Relaxed structures: Ti3Ni2Si3

One point defect at a time was put into Ti3Ni2Si3: Ti vacancy (15-fold site); Ni vacancy. The perfect cell has 48 atoms. Its lattice was held, and the atoms relaxed.

Ti3Ni2Si3 (Cmcm), relaxed in r2SCAN:
{"group": "Cmcm", "cell": {"a": 3.695, "b": 9.551, "c": 12.274}, "sites": [["Ni", "8f", 0, 0.2776, 0.5885], ["Si", "4c", 0, 0.153, 0.75], ["Si", "8f", 0, 0.1088, 0.0429], ["Ti", "4c", 0, 0.138, 0.25], ["Ti", "8f", 0, 0.431, 0.1184]]}

Ti3Ni2Si3 (Cmcm), relaxed in PBEsol:
{"group": "Cmcm", "cell": {"a": 3.686, "b": 9.488, "c": 12.229}, "sites": [["Ni", "8f", 0, 0.2776, 0.5899], ["Si", "4c", 0, 0.1497, 0.75], ["Si", "8f", 0, 0.1094, 0.043], ["Ti", "4c", 0, 0.1402, 0.25], ["Ti", "8f", 0, 0.4313, 0.118]]}

Ti3Ni2Si3 (Cmcm), relaxed in r2SCAN+rVV10:
{"group": "Cmcm", "cell": {"a": 3.688, "b": 9.526, "c": 12.251}, "sites": [["Ni", "8f", 0, 0.2777, 0.5887], ["Si", "4c", 0, 0.1526, 0.75], ["Si", "8f", 0, 0.1089, 0.0429], ["Ti", "4c", 0, 0.1382, 0.25], ["Ti", "8f", 0, 0.431, 0.1183]]}

A neutral Ti vacancy (15-fold site) in Ti3Ni2Si3 (Cmcm), 48-atom cell, relaxed in r2SCAN (doubtful: the result may have an error that comes from the set-up or the analysis):
{"group": "Amm2", "cell": {"a": 12.274, "b": 11.084, "c": 9.551}, "sites": [["Ni", "4c", 0.1657, 0, 0.0589], ["Ni", "4c", 0.3357, 0, 0.6106], ["Ni", "8f", 0.1635, 0.1632, 0.5544], ["Ni", "8f", 0.337, 0.1705, 0.1099], ["Si", "2a", 0, 0, 0.1796], ["Si", "2b", 0.5, 0, 0.4953], ["Si", "4c", 0.2096, 0, 0.4329], ["Si", "4c", 0.3092, 0, 0.2206], ["Si", "4d", 0, 0.1663, 0.6779], ["Si", "4e", 0.5, 0.164, 0.9896], ["Si", "8f", 0.2054, 0.1676, 0.9427], ["Si", "8f", 0.2932, 0.1654, 0.7269], ["Ti", "2a", 0, 0, 0.4692], ["Ti", "4c", 0.1311, 0, 0.7654], ["Ti", "4c", 0.3668, 0, 0.9064], ["Ti", "4d", 0, 0.1661, 0.9712], ["Ti", "4e", 0.5, 0.1644, 0.6974], ["Ti", "8f", 0.1328, 0.1668, 0.2614], ["Ti", "8f", 0.3678, 0.1687, 0.4048]]}

A neutral Ti vacancy (15-fold site) in Ti3Ni2Si3 (Cmcm), 48-atom cell, relaxed in PBEsol (doubtful: the result may have an error that comes from the set-up or the analysis):
{"group": "Amm2", "cell": {"a": 12.229, "b": 11.057, "c": 9.488}, "sites": [["Ni", "4c", 0.165, 0, 0.0596], ["Ni", "4c", 0.337, 0, 0.6101], ["Ni", "8f", 0.1623, 0.1629, 0.5543], ["Ni", "8f", 0.3381, 0.1706, 0.11], ["Si", "2a", 0, 0, 0.1829], ["Si", "2b", 0.5, 0, 0.4906], ["Si", "4c", 0.2097, 0, 0.4325], ["Si", "4c", 0.3114, 0, 0.2203], ["Si", "4d", 0, 0.1663, 0.6809], ["Si", "4e", 0.5, 0.1634, 0.9872], ["Si", "8f", 0.2051, 0.1675, 0.9435], ["Si", "8f", 0.2932, 0.165, 0.7264], ["Ti", "2a", 0, 0, 0.4714], ["Ti", "4c", 0.1312, 0, 0.766], ["Ti", "4c", 0.3659, 0, 0.9058], ["Ti", "4d", 0, 0.1661, 0.9735], ["Ti", "4e", 0.5, 0.1642, 0.6949], ["Ti", "8f", 0.1332, 0.1671, 0.2615], ["Ti", "8f", 0.3676, 0.1694, 0.4043]]}

A neutral Ti vacancy (15-fold site) in Ti3Ni2Si3 (Cmcm), 48-atom cell, relaxed in r2SCAN+rVV10 (doubtful: the result may have an error that comes from the set-up or the analysis):
{"group": "Amm2", "cell": {"a": 12.251, "b": 11.063, "c": 9.526}, "sites": [["Ni", "4c", 0.1659, 0, 0.0592], ["Ni", "4c", 0.3359, 0, 0.6105], ["Ni", "8f", 0.1634, 0.1632, 0.5543], ["Ni", "8f", 0.337, 0.1705, 0.11], ["Si", "2a", 0, 0, 0.18], ["Si", "2b", 0.5, 0, 0.4942], ["Si", "4c", 0.2097, 0, 0.4327], ["Si", "4c", 0.3102, 0, 0.2207], ["Si", "4d", 0, 0.1663, 0.6782], ["Si", "4e", 0.5, 0.1637, 0.9899], ["Si", "8f", 0.2053, 0.1675, 0.9428], ["Si", "8f", 0.2932, 0.1652, 0.7269], ["Ti", "2a", 0, 0, 0.4694], ["Ti", "4c", 0.1311, 0, 0.7654], ["Ti", "4c", 0.3667, 0, 0.9063], ["Ti", "4d", 0, 0.1659, 0.9713], ["Ti", "4e", 0.5, 0.1641, 0.6973], ["Ti", "8f", 0.1328, 0.1668, 0.2613], ["Ti", "8f", 0.3678, 0.1689, 0.4047]]}

A neutral Ni vacancy in Ti3Ni2Si3 (Cmcm), 48-atom cell, relaxed in r2SCAN (doubtful: the result may have an error that comes from the set-up or the analysis):
47
Lattice="5.5418 -4.7756 0 -5.5418 -4.7756 0 0 0 -12.2741" pbc="T T T"
Si 0.003 -8.51 -11.747
Si -1.851 -3.734 -11.747
Si 1.847 -3.719 -11.749
Ni -1.84 -7.43 -11.184
Ni 1.847 -7.415 -11.193
Ni -0.007 -2.654 -11.184
Ti -3.695 -5.436 -10.806
Ti 0.005 -5.431 -10.824
Ti 3.69 -5.431 -10.824
Ti 0.034 -8.252 -9.195
Si -1.826 -6.256 -9.208
Si 1.847 -6.229 -9.192
Ti -1.881 -3.477 -9.195
Ti 1.847 -3.452 -9.188
Si -0.022 -1.48 -9.208
Ti -3.695 -5.438 -7.63
Ti -0.005 -5.44 -7.573
Ti 3.699 -5.44 -7.573
Ni -1.812 -7.446 -7.232
Ni 1.847 -7.439 -7.205
Ni -0.035 -2.671 -7.232
Si 0.01 -8.567 -6.647
Si -1.858 -3.792 -6.647
Si 1.847 -3.619 -6.606
Si -2.037 -5.933 -5.577
Si 1.847 -5.784 -5.624
Si 0.19 -1.157 -5.577
Ni -0.036 -6.874 -5.091
Ni -1.811 -2.099 -5.091
Ti -3.695 -4.13 -4.706
Ti 0.009 -4.079 -4.704
Ti 3.685 -4.079 -4.704
Si 0.009 -8.075 -3.08
Ti -1.812 -6.08 -3.054
Ti 1.847 -6.074 -3.077
Si -1.856 -3.299 -3.08
Si 1.847 -3.285 -3.101
Ti -0.035 -1.304 -3.054
Ti -3.695 -4.116 -1.457
Ti 0.004 -4.106 -1.461
Ti 3.691 -4.106 -1.461
Ni 0.005 -6.89 -1.085
Ni -1.852 -2.115 -1.085
Ni 1.847 -2.112 -1.111
Si -1.847 -5.813 -0.521
Si 1.847 -5.8 -0.532
Si -0.001 -1.038 -0.521

A neutral Ni vacancy in Ti3Ni2Si3 (Cmcm), 48-atom cell, relaxed in PBEsol (doubtful: the result may have an error that comes from the set-up or the analysis):
47
Lattice="5.5286 -4.7442 0 -5.5286 -4.7442 0 0 0 -12.2289" pbc="T T T"
Si 0.004 -8.446 -11.701
Si -1.847 -3.702 -11.701
Si 1.843 -3.674 -11.711
Ni -1.832 -7.379 -11.122
Ni 1.843 -7.36 -11.138
Ni -0.011 -2.635 -11.122
Ti -3.686 -5.397 -10.768
Ti 0.006 -5.386 -10.79
Ti 3.68 -5.386 -10.79
Ti 0.038 -8.18 -9.157
Si -1.817 -6.185 -9.172
Si 1.843 -6.157 -9.157
Ti -1.881 -3.436 -9.157
Ti 1.843 -3.41 -9.153
Si -0.026 -1.441 -9.172
Ti -3.686 -5.401 -7.607
Ti -0.002 -5.404 -7.536
Ti 3.687 -5.404 -7.536
Ni -1.801 -7.406 -7.223
Ni 1.843 -7.393 -7.191
Ni -0.042 -2.662 -7.223
Si 0.014 -8.526 -6.616
Si -1.857 -3.782 -6.616
Si 1.843 -3.573 -6.563
Si 1.843 -5.752 -5.6
Si -2.074 -5.936 -5.539
Si 0.231 -1.192 -5.539
Ni -0.043 -6.828 -5.065
Ni -1.799 -2.084 -5.065
Ti -3.686 -4.102 -4.693
Ti -0.005 -4.068 -4.689
Ti 3.691 -4.068 -4.689
Si 0.013 -8.047 -3.07
Ti 1.843 -6.047 -3.066
Si -1.855 -3.302 -3.07
Si 1.843 -3.262 -3.124
Ti -1.793 -6.052 -3.04
Ti -0.05 -1.308 -3.04
Ti 0.01 -4.075 -1.462
Ti 3.676 -4.075 -1.462
Ti -3.686 -4.088 -1.442
Ni 0.007 -6.842 -1.096
Ni -1.85 -2.097 -1.096
Ni 1.843 -2.088 -1.145
Si -1.843 -5.78 -0.518
Si 1.843 -5.758 -0.532
Si 0 -1.035 -0.518

A neutral Ni vacancy in Ti3Ni2Si3 (Cmcm), 48-atom cell, relaxed in r2SCAN+rVV10 (doubtful: the result may have an error that comes from the set-up or the analysis):
47
Lattice="5.5317 -4.7631 0 -5.5317 -4.7631 0 0 0 -12.2509" pbc="T T T"
Si 0.004 -8.487 -11.725
Si -1.848 -3.724 -11.725
Si 1.844 -3.705 -11.728
Ni -1.836 -7.41 -11.16
Ni 1.844 -7.394 -11.17
Ni -0.008 -2.647 -11.16
Ti -3.688 -5.423 -10.787
Ti 0.006 -5.415 -10.804
Ti 3.682 -5.415 -10.804
Ti 0.033 -8.229 -9.177
Si -1.822 -6.235 -9.191
Si 1.844 -6.209 -9.174
Ti -1.877 -3.466 -9.177
Ti 1.844 -3.442 -9.17
Si -0.022 -1.472 -9.191
Ti -3.688 -5.424 -7.617
Ti -0.004 -5.426 -7.557
Ti 3.692 -5.426 -7.557
Ni -1.807 -7.429 -7.223
Ni 1.844 -7.42 -7.193
Ni -0.037 -2.666 -7.223
Si 0.012 -8.548 -6.633
Si -1.856 -3.785 -6.633
Si 1.844 -3.604 -6.589
Si -2.041 -5.926 -5.563
Si 1.844 -5.769 -5.613
Si 0.197 -1.163 -5.563
Ni -0.036 -6.856 -5.08
Ni -1.808 -2.093 -5.08
Ti -3.688 -4.118 -4.697
Ti 0.006 -4.071 -4.695
Ti 3.682 -4.071 -4.695
Si 0.01 -8.056 -3.074
Ti 1.844 -6.058 -3.071
Si -1.854 -3.293 -3.074
Si 1.844 -3.275 -3.103
Ti -1.807 -6.065 -3.048
Ti -0.037 -1.301 -3.048
Ti -3.688 -4.104 -1.452
Ti 0.004 -4.094 -1.459
Ti 3.684 -4.094 -1.459
Ni 0.005 -6.872 -1.085
Ni -1.849 -2.109 -1.085
Ni 1.844 -2.104 -1.115
Si -1.843 -5.799 -0.52
Si 1.844 -5.783 -0.531
Si -0.001 -1.036 -0.52
